Relaxed surfaces of NSeSc2 (R-3m)

Miller indices refer to the conventional cell with roughly a = 3.4 Å, c = 17.9 Å. A slab's termination, or an adsorbate's site, needn't be the most stable one. Unless it was free, the lattice is the bulk crystal's, which may come from another functional.

A (10-14) slab (3 N, 6 Sc and 3 Se atoms), relaxed in RPBE:
12
Lattice="3.4641 0 0 0 7.3226 0 0 0 20.3137" pbc="T T F"
Se 1.732 1.942 7.266
Sc 0 4.193 7.657
N 1.732 5.614 7.809
Sc 0 7.188 7.946
Sc 1.732 5.808 10.121
N 0 0 10.157
Sc 1.732 1.515 10.193
Se 0 3.661 10.157
Sc 0 0.134 12.368
N 1.732 1.709 12.505
Sc 0 3.13 12.656
Se 1.732 5.381 13.048

A (10-14) slab with N added as an adsorbate (7 N, 12 Sc and 6 Se atoms), relaxed in RPBE with the first 14 atoms held:
25
Lattice="6.9283 0 0 0 7.3226 0 0 0 20.3137" pbc="T T F"
Se 1.732 1.942 6.016
Se 5.196 1.942 6.016
Sc 0 4.193 6.407
Sc 3.464 4.193 6.407
N 1.732 5.614 6.559
N 5.196 5.614 6.559
Sc 0 7.188 6.696
Sc 3.464 7.188 6.696
N 0 0 8.907
N 3.464 0 8.907
Se 0 3.661 8.907
Se 3.464 3.661 8.907
Sc 1.732 5.808 8.871
Sc 5.196 5.808 8.871
Sc 1.77 1.518 8.918
Sc 5.175 1.517 8.977
N 5.354 1.433 11.022
N 1.658 1.572 10.976
Sc 0.054 0.19 11.093
Sc 2.375 3.385 11.645
Se 5.043 5.527 11.642
Sc 3.445 0.593 11.689
Sc 5.358 2.97 12.314
Se 1.624 5.81 12.326
N 3.603 2.388 12.829

A (10-14) slab (6 N, 12 Sc and 6 Se atoms), relaxed in RPBE with the first 14 atoms held:
24
Lattice="6.9283 0 0 0 7.3226 0 0 0 20.3137" pbc="T T F"
Se 1.732 1.942 6.016
Se 5.196 1.942 6.016
Sc 0 4.193 6.407
Sc 3.464 4.193 6.407
N 1.732 5.614 6.559
N 5.196 5.614 6.559
Sc 0 7.188 6.696
Sc 3.464 7.188 6.696
N 0 0 8.907
N 3.464 0 8.907
Se 0 3.661 8.907
Se 3.464 3.661 8.907
Sc 1.732 5.808 8.871
Sc 5.196 5.808 8.871
Sc 1.729 1.518 8.943
Sc 5.193 1.518 8.943
Sc 3.456 0.139 11.114
Sc 6.924 0.139 11.114
N 1.716 1.716 11.249
N 5.184 1.709 11.253
Sc 3.45 3.133 11.406
Sc 6.911 3.134 11.407
Se 1.722 5.387 11.795
Se 5.183 5.385 11.796
